Relaxed surfaces of LiZnI3 (Cmc21)

Miller indices refer to the conventional cell with roughly a = 4.2 Å, b = 21.3 Å, c = 6.9 Å. A slab's termination, or an adsorbate's site, needn't be the most stable one. Unless it was free, the lattice is the bulk crystal's, which may come from another functional.

A (010) slab (6 I, 2 Li and 2 Zn atoms), relaxed in r2SCAN+rVV10:
10
Lattice="4.1953 0 0 0 6.9929 0 0 0 22.8603" pbc="T T F"
I 0 5.606 7.134
I 2.098 2.156 8.297
Zn 2.098 6.597 8.442
Li 0 3.543 9.708
I 2.098 5.398 10.76
I 0 1.902 12.101
Li 2.098 0.047 13.152
Zn 0 3.101 14.418
I 0 5.652 14.564
I 2.098 2.109 15.726

A (190) slab (30 I, 10 Li and 10 Zn atoms), relaxed in r2SCAN+rVV10 with the first 28 atoms held:
50
Lattice="6.9929 0 0 0 21.9183 0 0 0 29.2413" pbc="T T F"
I 2.154 10.279 11.403
I 5.598 7.876 11.458
Zn 6.591 10.343 11.512
Li 3.557 12.799 11.547
Li 0.061 16.346 13.431
I 2.154 6.665 13.534
I 5.4 11.524 13.514
Zn 3.094 18.802 13.467
I 2.101 21.269 13.52
I 5.598 4.263 13.59
Zn 6.591 6.729 13.643
I 1.904 14.008 13.596
I 5.651 18.867 13.576
Li 3.557 9.186 13.679
I 5.4 7.91 15.645
Li 0.061 12.733 15.563
Zn 3.094 15.189 15.598
I 5.598 0.649 15.721
I 2.154 3.052 15.666
I 1.904 10.394 15.728
I 5.651 15.253 15.707
I 2.101 17.656 15.652
Zn 6.591 3.116 15.774
Li 3.557 5.572 15.81
Li 0.061 9.119 17.694
Zn 3.094 11.575 17.73
I 5.651 11.639 17.838
I 2.101 14.042 17.783
I 2.309 17.837 7.125
I 5.734 15.341 7.345
Zn 0.028 17.504 8.04
I 2.225 13.97 9.244
I 5.646 11.526 9.311
Li 3.703 16.632 9.338
I 5.621 19.11 9.365
Zn 6.678 13.953 9.481
I 5.425 15.17 11.402
I 1.976 17.576 11.424
Li 0.41 19.951 11.759
Li 3.907 1.967 17.482
I 5.472 4.342 17.818
I 1.928 6.748 17.839
Zn 3.182 7.966 19.761
I 2.124 2.808 19.876
Li 0.207 5.286 19.903
I 2.15 10.392 19.93
I 5.721 7.948 19.998
Zn 3.525 4.414 21.201
I 2.238 6.577 21.896
I 5.805 4.081 22.116

A (041) slab (18 I, 6 Li and 6 Zn atoms), relaxed in r2SCAN+rVV10 with the first 15 atoms held:
30
Lattice="4.1953 0 0 -2.0976 17.8774 0 0 0 28.9242" pbc="T T F"
I 0 17.456 11.496
Li 0 14.254 12.241
Li 2.098 9.385 12.743
I 0 7.413 12.968
I 0 11.479 13.073
Zn 2.098 17.424 13.131
I 2.098 15.044 14.207
I 0 1.625 14.624
Zn 0 10.962 15.633
I 2.098 5.049 15.852
I 2.098 9.376 16.03
Li 2.098 1.847 16.597
Li 2.098 14.856 17.098
I 0 12.883 17.324
I 0 16.949 17.428
I 0 11.875 7.171
Zn 2.098 11.847 8.769
I 2.098 5.658 9.555
I 2.098 9.449 9.909
I 2.098 13.935 10.277
Zn 0 7.026 10.45
Zn 0 4.973 17.468
I 0 2.658 18.606
I 0 7.043 19.044
Zn 0 16.434 20.009
I 2.098 14.822 20.354
Li 2.098 6.08 20.512
Li 0 2.607 21.592
I 2.098 0.472 21.67
I 2.098 4.307 22.367

A (130) slab (24 I, 8 Li and 8 Zn atoms), relaxed in r2SCAN+rVV10:
40
Lattice="6.9929 0 0 0 12.7908 0 0 0 30.1308" pbc="T T F"
I 2.215 5.551 6.99
Zn 6.93 5.686 7.958
I 5.511 7.745 8.28
I 5.644 3.474 8.427
Li 3.591 5.511 9.53
Li 0.206 9.39 9.927
I 1.987 11.467 10.478
I 2.145 3.211 10.72
I 1.912 7.382 10.912
Zn 6.598 3.335 10.983
Zn 2.987 9.601 11.918
I 5.552 1.15 11.998
I 5.376 5.385 12.02
I 5.554 9.692 12.135
Li 3.501 3.387 13.272
Li 0.027 7.448 13.287
I 2.1 1.083 14.348
I 2.013 9.589 14.427
Zn 6.542 1.187 14.491
I 1.857 5.416 14.539
I 5.354 3.246 15.592
Zn 3.045 7.476 15.64
I 5.509 11.864 15.704
I 5.596 7.579 15.783
Li 3.524 1.215 16.844
Li 0.004 5.275 16.859
I 2.058 11.762 17.996
I 1.879 3.278 18.111
I 2.055 7.512 18.133
Zn 6.484 11.852 18.212
Zn 3.102 5.328 19.148
I 5.408 1.281 19.219
I 5.641 5.451 19.41
I 5.484 9.987 19.653
Li 3.703 12.064 20.204
Li 0.095 3.151 20.601
I 2.148 5.188 21.703
I 2.015 0.917 21.85
Zn 3.434 2.977 22.172
I 5.711 3.111 23.141
